Relaxed surfaces of HgCuO2 (P21/c)

Miller indices refer to the conventional cell with roughly a = 5.5 Å, b = 3.7 Å, c = 5.5 Å, beta = 108.1°. A slab's termination, or an adsorbate's site, needn't be the most stable one. Unless it was free, the lattice is the bulk crystal's, which may come from another functional.

A (11-1) slab (16 Cu, 16 Hg and 32 O atoms), relaxed in r2SCAN:
64
Lattice="6.6404 0 0 0.336 11.1819 0 0 0 24.8621" pbc="T T F"
O 5.772 5.059 7.234
O 2.62 10.65 7.234
O 3.005 5.288 7.61
O 6.493 10.879 7.61
Hg 4.407 0.684 7.927
Hg 1.255 6.275 7.927
Cu 1.143 0.646 8.18
Hg 6.227 3.409 8.203
Cu 4.631 6.237 8.18
Hg 3.075 9 8.203
Cu 2.938 3.608 8.346
Cu 6.426 9.199 8.346
O 2.748 1.776 8.454
O 6.237 7.367 8.454
O 0.104 1.812 9.342
O 3.592 7.403 9.342
O 3.854 3.951 9.989
O 0.702 9.542 9.989
O 1.185 4.236 10.392
O 4.673 9.827 10.392
Cu 1.018 2.362 10.966
Hg 6.109 5.161 10.967
Cu 4.506 7.953 10.966
Hg 2.957 10.752 10.967
Hg 4.372 2.303 11.051
Cu 2.791 5.154 11.071
Hg 1.22 7.894 11.051
Cu 6.279 10.745 11.071
O 0.929 0.504 11.619
O 4.417 6.095 11.619
O 4.868 0.714 12.208
O 1.716 6.304 12.208
O 1.856 2.929 12.634
O 5.344 8.52 12.634
O 5.84 3.102 13.269
O 2.687 8.693 13.269
Hg 2.36 1.349 13.797
Cu 0.813 4.091 13.783
Hg 5.848 6.94 13.797
Cu 4.301 9.682 13.783
Cu 5.737 1.241 13.878
Hg 4.137 4.03 13.893
Cu 2.584 6.832 13.878
Hg 0.985 9.621 13.893
O 2.423 4.967 14.472
O 5.911 10.558 14.472
O 6.356 5.288 14.85
O 3.204 10.879 14.85
O 6.642 1.775 15.525
O 3.49 7.366 15.525
O 4.058 1.844 16.383
O 0.906 7.435 16.383
Cu 3.839 0.018 16.471
Cu 0.687 5.609 16.471
Hg 0.555 0.186 16.659
Cu 5.64 2.963 16.687
Hg 4.043 5.777 16.659
Cu 2.488 8.554 16.687
Hg 2.379 2.918 16.898
Hg 5.867 8.509 16.898
O 0.631 3.909 17.189
O 4.12 9.5 17.189
O 4.519 4.139 17.642
O 1.367 9.73 17.642

A (10-1) slab (12 Cu, 12 Hg and 24 O atoms), relaxed in r2SCAN:
48
Lattice="3.5781 0 0 0 12.8367 0 0 0 26.4194" pbc="T T F"
O 2.744 1.576 7.1
O 2.744 7.995 7.1
Hg 0.148 3.28 7.422
Hg 0.148 9.699 7.422
Cu 0.025 0.1 7.732
Cu 0.025 6.519 7.732
O 1.109 5 7.918
O 1.109 11.419 7.918
O 2.845 0.057 9.493
O 2.845 6.475 9.493
Hg 1.741 1.75 9.794
Cu 1.729 4.909 9.795
Hg 1.741 8.168 9.794
Cu 1.729 11.327 9.795
O 0.607 3.379 10.236
O 0.607 9.798 10.236
O 2.4 4.856 11.64
O 2.4 11.275 11.64
Hg 3.512 0.093 12.087
Cu 3.511 3.313 12.084
Hg 3.512 6.512 12.087
Cu 3.511 9.731 12.084
O 1.049 1.753 12.503
O 1.049 8.171 12.503
O 2.838 3.295 13.917
O 2.838 9.713 13.917
Cu 1.722 1.735 14.336
Hg 1.723 4.955 14.332
Cu 1.722 8.154 14.336
Hg 1.723 11.373 14.332
O 0.611 0.192 14.779
O 0.611 6.61 14.779
O 2.397 1.669 16.183
O 2.397 8.087 16.183
Cu 3.518 0.139 16.624
Hg 3.53 3.298 16.625
Cu 3.518 6.558 16.624
Hg 3.53 9.717 16.625
O 1.056 4.992 16.926
O 1.056 11.41 16.926
O 2.898 0.048 18.502
O 2.898 6.466 18.502
Cu 1.814 4.948 18.688
Cu 1.814 11.366 18.688
Hg 1.937 1.768 18.997
Hg 1.937 8.186 18.997
O 0.955 3.472 19.319
O 0.955 9.89 19.319

A (010) slab (12 Cu, 12 Hg and 24 O atoms), relaxed in r2SCAN:
48
Lattice="5.594 0 0 -1.8898 10.4295 0 0 0 25.289" pbc="T T F"
O 1.934 1.127 7.052
O 3.786 6.342 7.052
Hg 0.785 2.469 7.918
Hg 2.637 7.684 7.918
Cu 2.864 0.107 8.171
Cu -0.878 5.321 8.171
O 4.332 1.094 8.856
O 0.59 6.309 8.856
O -0.419 3.698 9.004
O 1.433 8.913 9.004
Cu 3.79 2.637 9.883
Hg 1.935 5.196 9.869
Cu 0.048 7.852 9.883
Hg -1.807 10.411 9.87
O 2.33 1.549 10.594
O 4.182 6.763 10.594
O 3.265 4.148 10.986
O -0.476 9.363 10.986
Cu 2.871 0.024 11.681
Hg 0.992 2.623 11.665
Cu -0.871 5.239 11.681
Hg 2.844 7.838 11.665
O 4.323 1.122 12.38
O 0.581 6.336 12.38
O -0.306 3.72 12.775
O 1.546 8.934 12.775
Hg 0.053 0.053 13.486
Cu 3.796 2.669 13.451
Hg 1.905 5.268 13.486
Cu 0.054 7.883 13.451
O 2.342 1.574 14.158
O 4.194 6.789 14.158
O 3.245 4.186 14.548
O -0.497 9.401 14.548
Cu 2.845 0.064 15.262
Hg 1.016 2.623 15.277
Cu -0.897 5.279 15.262
Hg 2.868 7.837 15.277
O 4.147 1.192 16.181
O 0.405 6.406 16.181
O -0.292 3.764 16.3
O 1.56 8.979 16.3
Cu 3.781 2.855 16.968
Cu 0.039 8.07 16.968
Hg 5.424 0.006 17.225
Hg 1.682 5.221 17.226
O 2.886 3.922 18.076
O -0.856 9.137 18.076

A (110) slab (16 Cu, 16 Hg and 32 O atoms), relaxed in r2SCAN:
64
Lattice="6.6404 0 0 3.1205 10.6188 0 0 0 25.9834" pbc="T T F"
Hg 4.161 1.125 6.69
O 8.075 8.286 7.841
Cu 2.109 6.538 8.11
O 3.785 7.515 8.141
O 2.348 2.359 8.257
Hg 6.291 9.116 8.339
Hg 4.642 3.804 8.42
Cu 2.966 9.194 8.416
O 2.873 4.845 8.512
O 6.399 2.814 8.586
Cu 1.312 3.835 8.565
O 5.545 0.101 8.664
O 7.135 5.549 8.723
O 4.547 9.952 8.936
Cu 6.235 1.307 9.902
Hg 4.54 6.735 9.883
Hg 2.849 1.398 9.951
Cu 7.616 6.506 10.258
O 7.017 2.57 11.162
O 8.513 7.889 11.159
O 6.018 0.01 11.396
Cu 7.526 9.545 11.444
Cu 5.972 4.175 11.509
Hg 4.221 9.524 11.469
O 4.394 3.093 11.587
Hg 2.691 4.182 11.607
O 5.941 8.416 11.558
O 3.34 0.522 11.732
O 7.582 5.222 11.698
O 4.952 5.843 11.676
Hg 0.865 1.746 12.944
Cu 4.205 1.745 12.984
Cu 5.762 7.08 12.966
Hg 2.48 7.168 12.972
O 6.625 8.329 14.189
O 4.983 3.03 14.265
O 4.054 0.439 14.421
O 5.59 5.759 14.414
O 2.39 3.613 14.512
Cu 3.987 4.701 14.495
Hg 7.293 4.667 14.489
O 3.968 8.846 14.511
Cu 5.575 9.943 14.45
Hg 8.886 9.943 14.455
O 1.416 0.955 14.728
O 2.928 6.312 14.752
Cu 2.288 2.235 15.852
Hg 5.452 2.177 16.045
Hg 7.086 7.491 15.993
Cu 3.743 7.56 16.005
O 8.64 9.437 17.081
O 4.515 8.807 17.175
O 3.494 6.076 17.333
O 2.692 3.379 17.378
Cu 3.554 10.331 17.355
O 1.985 0.78 17.473
Cu 1.915 5.098 17.521
Hg 6.889 10.372 17.497
Hg 5.225 5.105 17.682
O 7.547 6.606 17.735
O 6.168 1.327 17.766
O 7.004 4.147 17.949
Cu 1.11 2.429 17.96
Hg 5.941 7.999 19.287
